Relaxed structures: Cr(110) on Sr2TiO4(001) (K2NiF4 structure)

The metal film is strained to fit the substrate, and the learned potential PET-MAD placed it. DFT then relaxed the substrate's upper half and the film's two nearest planes, with the rest of the film rigid.

The substrate's slab alone (40 O, 20 Sr and 10 Ti atoms), relaxed in r2SCAN+rVV10:
70
Lattice="3.875 7.7499 0 -7.7499 3.875 0 0 0 29.6392" pbc="T T F"
O 0.001 0.003 5.5
O -3.874 3.878 5.5
O 0.001 3.878 5.5
O -3.874 7.753 5.5
O 0.001 7.753 5.5
Sr -1.941 1.934 5.659
Sr -5.816 5.809 5.659
Sr -1.941 5.809 5.659
Sr 1.934 5.809 5.659
Sr -1.941 9.684 5.659
Ti -3.876 3.873 7.447
Ti -0.001 3.873 7.447
Ti -3.876 7.748 7.447
Ti -0.001 7.748 7.447
Ti 3.874 7.748 7.447
O -0.004 1.936 7.457
O -5.814 3.872 7.456
O -1.939 3.872 7.456
O 1.936 3.872 7.456
O -3.879 5.811 7.457
O -0.004 5.811 7.457
O -1.939 7.747 7.456
O 1.936 7.747 7.456
O -3.879 9.686 7.457
O -0.004 9.686 7.457
Sr -1.937 1.938 9.307
Sr -5.812 5.812 9.307
Sr -1.938 5.812 9.307
Sr 1.938 5.813 9.307
Sr -1.937 9.687 9.307
O 0 0 9.466
O -3.875 3.875 9.466
O 0 3.875 9.466
O -3.875 7.75 9.466
O 0 7.75 9.466
O -1.938 1.938 11.768
O -5.812 5.813 11.768
O -1.938 5.813 11.768
O 1.937 5.813 11.768
O -1.938 9.688 11.768
Sr 0 0 11.917
Sr -3.875 3.875 11.917
Sr 0 3.875 11.917
Sr -3.875 7.75 11.917
Sr 0 7.75 11.917
O -3.875 1.938 13.768
Ti -1.937 1.937 13.778
O 0 1.938 13.768
O -5.813 3.876 13.768
O -1.938 3.876 13.768
O 1.937 3.875 13.768
Ti -5.812 5.812 13.778
O -3.875 5.813 13.768
Ti -1.937 5.812 13.778
O 0 5.813 13.768
Ti 1.938 5.812 13.778
O -1.938 7.75 13.768
O 1.937 7.75 13.768
O -3.875 9.688 13.768
Ti -1.937 9.687 13.778
Sr 0 -0.001 15.554
Sr -3.875 3.874 15.554
Sr 0 3.874 15.554
Sr -3.875 7.749 15.554
Sr 0 7.749 15.554
O -1.938 1.939 15.723
O -5.813 5.814 15.723
O -1.938 5.814 15.723
O 1.937 5.814 15.723
O -1.938 9.689 15.723

The strained film alone (48 Cr atoms), relaxed in r2SCAN+rVV10:
48
Lattice="3.875 7.7499 0 -7.7499 3.875 0 0 0 29.6392" pbc="T T F"
Cr -1.911 1.378 17.991
Cr -4.494 2.67 17.991
Cr 0.349 2.67 17.991
Cr -7.078 3.961 17.991
Cr -2.234 3.961 17.991
Cr -4.817 5.253 17.991
Cr 0.026 5.253 17.991
Cr -2.557 6.544 17.991
Cr 2.287 6.544 17.991
Cr -5.14 7.836 17.991
Cr -0.296 7.836 17.991
Cr -2.88 9.128 17.991
Cr -0.619 0.732 20.061
Cr -3.203 2.024 20.061
Cr -5.786 3.316 20.061
Cr -0.942 3.316 20.061
Cr -3.526 4.607 20.061
Cr 1.318 4.607 20.061
Cr -6.109 5.899 20.061
Cr -1.265 5.899 20.061
Cr -3.849 7.191 20.061
Cr 0.995 7.191 20.061
Cr -1.588 8.482 20.061
Cr -4.171 9.774 20.061
Cr -1.911 1.378 22.136
Cr -4.494 2.67 22.136
Cr 0.349 2.67 22.135
Cr -7.078 3.961 22.136
Cr -2.234 3.962 22.135
Cr -4.817 5.253 22.135
Cr 0.026 5.253 22.136
Cr -2.557 6.545 22.136
Cr 2.287 6.545 22.135
Cr -5.14 7.836 22.136
Cr -0.297 7.836 22.135
Cr -2.88 9.128 22.135
Cr -0.619 0.732 24.218
Cr -3.203 2.024 24.218
Cr -5.786 3.316 24.218
Cr -0.942 3.316 24.218
Cr -3.526 4.607 24.218
Cr 1.318 4.607 24.218
Cr -6.109 5.899 24.218
Cr -1.265 5.899 24.218
Cr -3.849 7.191 24.218
Cr 0.995 7.191 24.218
Cr -1.588 8.482 24.218
Cr -4.171 9.774 24.218
